Relaxed structures: P-3m1 TiTe2(0001) on R-3m AgInO2(01-12)

7 cells of TiTe2(0001) on 4 of AgInO2(01-12), with [1-100] along [2-1-10]; the film is strained by +0.0% and −0.6% in the plane and +0.5% along its normal. The learned potential PET-MAD placed the film on the substrate, for up to three pairs of terminations. DFT then relaxed up to 6 Å on each side of the interface, with the rest of the substrate held and the rest of the film rigid, and the same atoms of each slab alone.

The interface (36 Ag, 36 In, 72 O, 28 Te and 14 Ti atoms), relaxed in r2SCAN+rVV10:
186
Lattice="-6.5509 0 0 -3.2755 -13.1633 0 0 0 50.4" pbc="T T F"
O -6.552 -11.112 7.54
O -3.276 -11.112 7.54
O -6.552 -4.53 7.54
O -3.276 -4.53 7.54
Ag -6.55 -13.082 8.232
Ag -3.275 -13.082 8.232
In -8.189 -9.994 8.179
In -4.914 -9.994 8.179
Ag -6.55 -6.5 8.232
Ag -3.275 -6.5 8.232
In -4.914 -3.412 8.179
In -1.638 -3.412 8.179
O -6.551 -8.569 8.641
O -3.276 -8.569 8.641
O -6.551 -1.988 8.641
O -3.276 -1.988 8.641
O -8.188 -10.283 10.311
O -4.913 -10.283 10.311
O -4.913 -3.701 10.311
O -1.638 -3.701 10.311
In -6.551 -8.967 10.813
In -3.275 -8.967 10.813
In -6.551 -2.385 10.813
In -3.275 -2.385 10.813
Ag -8.186 -12.27 10.898
Ag -4.911 -12.27 10.898
Ag -4.911 -5.688 10.898
Ag -1.635 -5.688 10.898
O -8.188 -7.69 11.429
O -4.913 -7.69 11.429
O -4.913 -1.108 11.429
O -1.637 -1.108 11.429
O -6.551 -9.485 12.942
O -3.276 -9.485 12.942
O -6.551 -2.903 12.942
O -3.276 -2.903 12.942
Ag -6.551 -11.472 13.538
Ag -3.275 -11.472 13.538
In -8.189 -8.181 13.538
In -4.913 -8.181 13.538
Ag -6.551 -4.89 13.538
Ag -3.276 -4.89 13.538
In -4.913 -1.599 13.538
In -1.638 -1.599 13.538
O -6.551 -6.877 14.134
O -3.276 -6.877 14.134
O -6.551 -0.296 14.134
O -3.275 -0.296 14.134
O -8.189 -8.67 15.659
O -4.913 -8.67 15.659
O -4.913 -2.088 15.659
O -1.638 -2.088 15.659
Ag -8.189 -10.657 16.255
Ag -4.913 -10.657 16.255
In -6.551 -7.366 16.255
In -3.276 -7.366 16.255
Ag -4.913 -4.075 16.255
Ag -1.638 -4.075 16.255
In -6.551 -0.784 16.255
In -3.276 -0.784 16.255
O -8.189 -12.644 16.851
O -4.913 -12.644 16.851
O -4.913 -6.062 16.851
O -1.638 -6.062 16.851
O -6.551 -7.855 18.376
O -3.275 -7.855 18.376
O -6.551 -1.273 18.376
O -3.275 -1.273 18.376
In -8.189 -13.133 18.972
In -4.913 -13.133 18.972
Ag -6.551 -9.842 18.972
Ag -3.276 -9.842 18.972
In -4.913 -6.551 18.972
In -1.638 -6.551 18.972
Ag -6.551 -3.26 18.972
Ag -3.275 -3.26 18.972
O -6.551 -11.829 19.568
O -3.276 -11.829 19.568
O -6.551 -5.247 19.568
O -3.276 -5.247 19.568
O -8.189 -7.04 21.093
O -4.913 -7.04 21.093
O -4.913 -0.458 21.093
O -1.638 -0.458 21.093
In -6.551 -12.318 21.689
In -3.276 -12.318 21.689
Ag -8.189 -9.027 21.689
Ag -4.913 -9.027 21.689
In -6.551 -5.736 21.689
In -3.276 -5.736 21.689
Ag -4.913 -2.445 21.689
Ag -1.638 -2.445 21.689
O -8.189 -11.014 22.285
O -4.913 -11.014 22.285
O -4.913 -4.432 22.285
O -1.638 -4.432 22.285
O -6.551 -12.806 23.81
O -3.275 -12.806 23.81
O -6.551 -6.225 23.81
O -3.276 -6.225 23.81
In -8.189 -11.503 24.406
In -4.913 -11.503 24.406
Ag -6.551 -8.212 24.406
Ag -3.276 -8.212 24.406
In -4.913 -4.921 24.406
In -1.638 -4.921 24.406
Ag -6.551 -1.63 24.406
Ag -3.276 -1.63 24.406
O -6.551 -10.199 25.002
O -3.276 -10.199 25.002
O -6.551 -3.617 25.002
O -3.275 -3.617 25.002
O -8.189 -11.987 26.527
O -4.914 -11.982 26.525
O -4.916 -5.407 26.526
O -1.638 -5.402 26.526
In -6.553 -10.694 27.122
In -3.276 -10.694 27.122
Ag -8.19 -7.397 27.065
Ag -4.915 -7.403 27.073
In -6.55 -4.112 27.122
In -3.28 -4.116 27.12
Ag -4.913 -0.821 27.076
Ag -1.641 -0.815 27.057
O -8.191 -9.383 27.645
O -1.643 -2.802 27.629
O -4.914 -9.392 27.652
O -4.913 -2.809 27.662
O -6.56 -11.106 29.29
O -3.27 -11.106 29.288
O -6.564 -4.521 29.289
O -3.269 -4.527 29.288
Ag -6.556 -13.155 29.71
Ag -3.276 -13.148 29.715
Ag -6.545 -6.568 29.704
Ag -3.287 -6.573 29.718
In -1.644 -3.124 29.744
In -8.191 -9.706 29.77
In -4.917 -9.736 29.78
In -4.916 -3.15 29.796
O -6.541 -8.538 30.332
O -3.292 -8.549 30.344
O -6.558 -1.959 30.321
O -3.278 -1.965 30.353
Te -4.846 -11.368 32.84
Te -1.577 -5.757 32.839
Te -8.115 -9.525 32.932
Te -4.843 -7.614 32.893
Te -4.848 -3.869 32.892
Te -1.567 -1.978 32.934
Te -4.856 -0.111 32.854
Ti -9.216 -11.412 34.599
Ti -5.915 -9.492 34.607
Ti -2.68 -7.612 34.593
Ti -5.956 -5.77 34.589
Ti -2.641 -3.868 34.599
Ti -5.942 -1.965 34.61
Ti -2.684 -0.104 34.574
Te -7.03 -11.386 36.282
Te -3.745 -9.511 36.289
Te -7.047 -7.63 36.289
Te -3.768 -5.735 36.283
Te -7.022 -3.87 36.288
Te -3.758 -1.984 36.284
Te -0.505 -0.098 36.288
Te -4.854 -11.382 39.54
Te -8.13 -9.502 39.54
Te -4.854 -7.621 39.54
Te -1.579 -5.741 39.54
Te -4.854 -3.861 39.54
Te -1.579 -1.98 39.54
Te -4.854 -0.1 39.54
Ti -9.226 -11.395 41.252
Ti -5.951 -9.515 41.252
Ti -2.675 -7.634 41.252
Ti -5.951 -5.754 41.252
Ti -2.675 -3.873 41.252
Ti -5.951 -1.993 41.252
Ti -2.675 -0.112 41.252
Te -7.045 -11.386 42.973
Te -3.77 -9.506 42.973
Te -7.045 -7.625 42.973
Te -3.77 -5.745 42.973
Te -7.045 -3.864 42.973
Te -3.77 -1.984 42.973
Te -0.494 -0.103 42.973

The strained slab of P-3m1 TiTe2(0001) alone (28 Te and 14 Ti atoms), relaxed in r2SCAN+rVV10:
42
Lattice="-6.5509 0 0 -3.2755 -13.1633 0 0 0 23.04" pbc="T T F"
Te -4.854 -11.377 6.481
Te -8.129 -9.497 6.481
Te -4.854 -7.616 6.481
Te -1.578 -5.736 6.481
Te -4.855 -3.856 6.481
Te -1.579 -1.975 6.481
Te -4.854 -0.095 6.481
Ti -9.22 -11.381 8.196
Ti -5.944 -9.501 8.196
Ti -2.669 -7.621 8.195
Ti -5.944 -5.74 8.197
Ti -2.67 -3.861 8.196
Ti -5.944 -1.979 8.196
Ti -2.669 -0.099 8.196
Te -7.041 -11.378 9.89
Te -3.765 -9.498 9.89
Te -7.041 -7.618 9.89
Te -3.766 -5.737 9.89
Te -7.042 -3.857 9.89
Te -3.766 -1.976 9.89
Te -0.49 -0.096 9.89
Te -4.861 -11.378 13.1
Te -8.136 -9.497 13.1
Te -4.861 -7.617 13.1
Te -1.586 -5.737 13.1
Te -4.861 -3.856 13.1
Te -1.586 -1.975 13.1
Te -4.861 -0.095 13.1
Ti -9.233 -11.391 14.812
Ti -5.958 -9.51 14.812
Ti -2.682 -7.63 14.812
Ti -5.958 -5.749 14.812
Ti -2.682 -3.869 14.812
Ti -5.958 -1.988 14.812
Ti -2.682 -0.108 14.812
Te -7.052 -11.382 16.534
Te -3.776 -9.501 16.534
Te -7.052 -7.621 16.534
Te -3.776 -5.74 16.534
Te -7.052 -3.86 16.534
Te -3.776 -1.979 16.534
Te -0.501 -0.099 16.534
